Relaxed structures: Pm-3n W(100) on I4/mmm Ca2ZnN2(001)

1 cell of W(100) on 2 of Ca2ZnN2(001), with [001] along [1-10]; the film is strained by +0.0% and +0.0% in the plane and +0.1% along its normal. The learned potential PET-MAD placed the film on the substrate, for up to three pairs of terminations. DFT then relaxed up to 6 Å on each side of the interface, with the rest of the substrate held and the rest of the film rigid, and the same atoms of each slab alone.

The interface (Ca16N16W20Zn8), relaxed in r2SCAN+rVV10:
60
Lattice="3.5633 3.5633 0 -3.5633 3.5633 0 0 0 50.4" pbc="T T F"
Ca 0.001 0.002 7.283
Ca 0.001 3.565 7.283
N -1.784 1.784 7.525
N 1.78 1.784 7.525
Zn -1.78 1.784 9.352
Zn 1.783 1.784 9.352
N -1.779 1.78 11.171
N -1.779 5.343 11.171
Ca -3.563 3.562 11.374
Ca 0 3.562 11.374
Ca -1.782 1.782 13.541
Ca 1.782 1.782 13.541
N 0 0 13.753
N 0 3.563 13.753
Zn 0 0 15.58
Zn 0 3.563 15.58
N 0 0 17.406
N 0 3.563 17.406
Ca -1.782 1.782 17.619
Ca 1.782 1.782 17.619
Ca 0 0 19.806
Ca 0 3.563 19.806
N -1.782 1.782 20.018
N 1.782 1.782 20.018
Zn -1.782 1.782 21.845
Zn 1.782 1.782 21.845
N -1.782 1.782 23.671
N 1.782 1.782 23.671
Ca 0 0 23.883
Ca 0 3.563 23.883
Ca 1.781 1.782 26.041
Ca -1.781 1.783 26.103
N 0 3.564 26.192
N 0.001 0.002 26.355
Zn 0.002 3.568 27.993
Zn 3.557 3.56 28.201
Ca 1.776 1.78 29.581
N -0.004 3.564 29.843
Ca 1.779 5.346 30.076
N 3.559 3.563 30.215
W -0.003 3.566 31.766
W 0.881 0.886 32.128
W 2.678 2.683 32.124
W -1.785 1.784 33.129
W -0.003 0.002 34.501
W 0.882 2.681 34.495
W -0.887 4.451 34.495
W -1.784 1.785 35.686
W 0.887 0.893 36.997
W 2.67 2.675 36.996
W -0.002 3.567 36.997
W -1.783 1.783 38.235
W 0 0.003 39.501
W 0.884 2.679 39.523
W -0.884 4.448 39.522
W -1.783 1.784 40.772
W 0.897 0.903 41.946
W 2.667 2.669 41.951
W 0.001 3.571 42.187
W -1.782 1.79 43.151

The strained slab of Pm-3n W(100) alone (W20), relaxed in r2SCAN+rVV10:
20
Lattice="3.5633 3.5633 0 -3.5633 3.5633 0 0 0 25.6" pbc="T T F"
W -0.007 3.572 7.223
W 0.895 0.91 7.342
W 2.656 2.671 7.342
W -1.787 1.79 8.22
W -0.005 0.008 9.707
W 0.877 2.689 9.691
W -0.887 4.453 9.691
W -1.787 1.79 10.873
W 0.884 0.899 12.187
W 2.667 2.68 12.186
W -0.005 3.572 12.187
W -1.786 1.788 13.425
W -0.004 0.008 14.691
W 0.881 2.685 14.713
W -0.887 4.454 14.712
W -1.786 1.789 15.962
W 0.894 0.909 17.136
W 2.664 2.675 17.141
W -0.002 3.576 17.377
W -1.785 1.796 18.341

The interface (Ca16N16W20Zn8), relaxed in r2SCAN+rVV10:
60
Lattice="3.5633 3.5633 0 -3.5633 3.5633 0 0 0 50.4" pbc="T T F"
Ca 0.001 0.002 7.176
Ca 0.001 3.565 7.176
N -1.784 1.784 7.418
N 1.78 1.784 7.418
Zn -1.78 1.784 9.244
Zn 1.783 1.784 9.244
N -1.779 1.78 11.064
N -1.779 5.343 11.064
Ca -3.563 3.562 11.267
Ca 0 3.562 11.267
Ca -1.782 1.782 13.433
Ca 1.782 1.782 13.433
N 0 0 13.646
N 0 3.563 13.646
Zn 0 0 15.472
Zn 0 3.563 15.472
N 0 0 17.299
N 0 3.563 17.299
Ca -1.782 1.782 17.511
Ca 1.782 1.782 17.511
Ca 0 0 19.698
Ca 0 3.563 19.698
N -1.782 1.782 19.911
N 1.782 1.782 19.911
Zn -1.782 1.782 21.737
Zn 1.782 1.782 21.737
N -1.782 1.782 23.563
N 1.782 1.782 23.563
Ca 0 0 23.776
Ca 0 3.563 23.776
Ca -1.78 1.782 25.973
N 0.001 3.564 26.02
Ca -1.779 5.345 25.974
N -3.561 3.564 26.386
Zn 0.007 3.564 27.83
Zn -3.554 3.565 28.2
N 0.018 3.564 29.6
Ca -1.767 1.782 30.141
N -3.548 3.565 30.141
Ca -1.767 5.348 30.164
W -3.545 3.567 32.093
W -1.761 1.787 33.275
W 0.922 2.667 33.379
W -0.882 4.471 33.378
W -3.543 3.569 34.646
W -0.872 2.677 35.841
W 0.914 4.463 35.841
W -1.761 5.351 35.877
W -3.543 3.57 37.133
W -1.76 1.789 38.376
W 0.911 2.68 38.376
W -0.87 4.461 38.376
W -3.541 3.57 39.678
W -1.759 5.354 40.845
W -0.876 2.672 40.851
W 0.919 4.468 40.852
W -3.537 3.571 42.32
W 0.923 2.679 43.181
W -0.861 4.455 43.181
W -1.755 1.793 43.298

The strained slab of Pm-3n W(100) alone (W20), relaxed in r2SCAN+rVV10:
20
Lattice="3.5633 3.5633 0 -3.5633 3.5633 0 0 0 25.6" pbc="T T F"
W -3.533 3.579 7.266
W -1.751 1.798 8.269
W 0.928 2.682 8.427
W -0.866 4.476 8.427
W -3.533 3.579 9.646
W -0.864 2.685 10.862
W 0.924 4.473 10.862
W -1.752 5.361 10.916
W -3.533 3.579 12.2
W -1.752 1.798 13.41
W 0.92 2.689 13.41
W -0.861 4.47 13.409
W -3.532 3.579 14.712
W -0.868 2.681 15.885
W 0.928 4.476 15.885
W -1.75 5.363 15.878
W -3.529 3.58 17.354
W 0.932 2.688 18.214
W -0.853 4.464 18.214
W -1.747 1.802 18.331
